Relaxed point defects in LuYO3 (P63/mmc)

Each is one defect in a periodic cell, named by the atoms that it adds and removes. Nearby atoms may have rearranged, and its site needn't be the most stable one. Unless it was free, the lattice is the bulk crystal's, which may come from another functional.

One interstitial F atom (FLu14O42Y14, charge -1), loosely relaxed in r2SCAN:
71
Lattice="7.2953 6.3179 0 -1.8238 9.4769 0 0 0 12.6936" pbc="T T T"
Y 3.682 12.646 0.123
Y -0.008 6.28 0.189
Y 3.647 6.314 0.228
Y 5.438 9.499 0.168
O -0.024 2.109 0.888
O 0.008 8.412 0.887
O 1.848 11.607 0.89
O 1.813 5.109 1.031
O 5.611 5.316 1.021
O 3.521 8.512 1.025
O 5.451 11.586 1.041
F 0 10.533 2.345
O 3.648 6.318 2.85
O -0.029 6.366 2.905
O 5.527 9.489 2.937
O 3.63 12.584 3.008
Lu 0.074 2.071 3.118
Lu -0.005 8.511 3.119
Lu 1.756 11.535 3.118
Lu 5.422 5.203 3.215
Lu 1.8 5.344 3.226
Lu 3.734 8.407 3.219
Lu 5.478 11.587 3.248
O 1.826 3.29 3.59
O 7.185 6.257 3.592
O 1.936 9.408 3.588
O -0.093 2.166 5.305
O -0.004 8.302 5.304
O 1.908 11.624 5.304
O 5.282 5.182 5.387
O 1.828 5.475 5.396
O 3.824 8.313 5.39
O 5.487 11.58 5.43
Y 1.825 3.201 6.078
Y 7.258 6.296 6.075
Y 1.86 9.45 6.077
Y 0.011 6.378 6.546
Y 5.521 9.44 6.523
Y 3.59 12.614 6.485
Y 3.651 6.32 6.588
O -0.004 10.52 7.243
O 0.123 4.171 7.338
O 3.561 10.457 7.329
O 5.427 13.806 7.331
O 3.518 4.127 7.368
O 5.614 7.29 7.372
O 1.832 7.54 7.377
O -0.004 6.325 9.231
O 3.647 6.318 9.21
O 5.482 9.473 9.252
O 3.64 12.626 9.302
Lu -0.003 10.527 9.403
Lu 0.007 4.215 9.517
Lu 3.645 4.214 9.533
Lu 1.824 7.369 9.545
Lu 5.47 7.37 9.54
Lu 3.647 10.519 9.504
Lu 5.464 13.693 9.509
O 0.002 0.005 9.8
O 1.827 3.148 9.785
O 1.814 9.474 9.795
O 0.003 10.535 11.634
O -0.086 4.256 11.671
O 3.743 4.317 11.696
O 1.852 7.228 11.706
O 5.332 7.411 11.701
O 3.726 10.576 11.662
O 5.496 13.593 11.664
Y 1.821 3.154 12.49
Y -1.812 9.48 12.481
Y 1.816 9.48 12.484
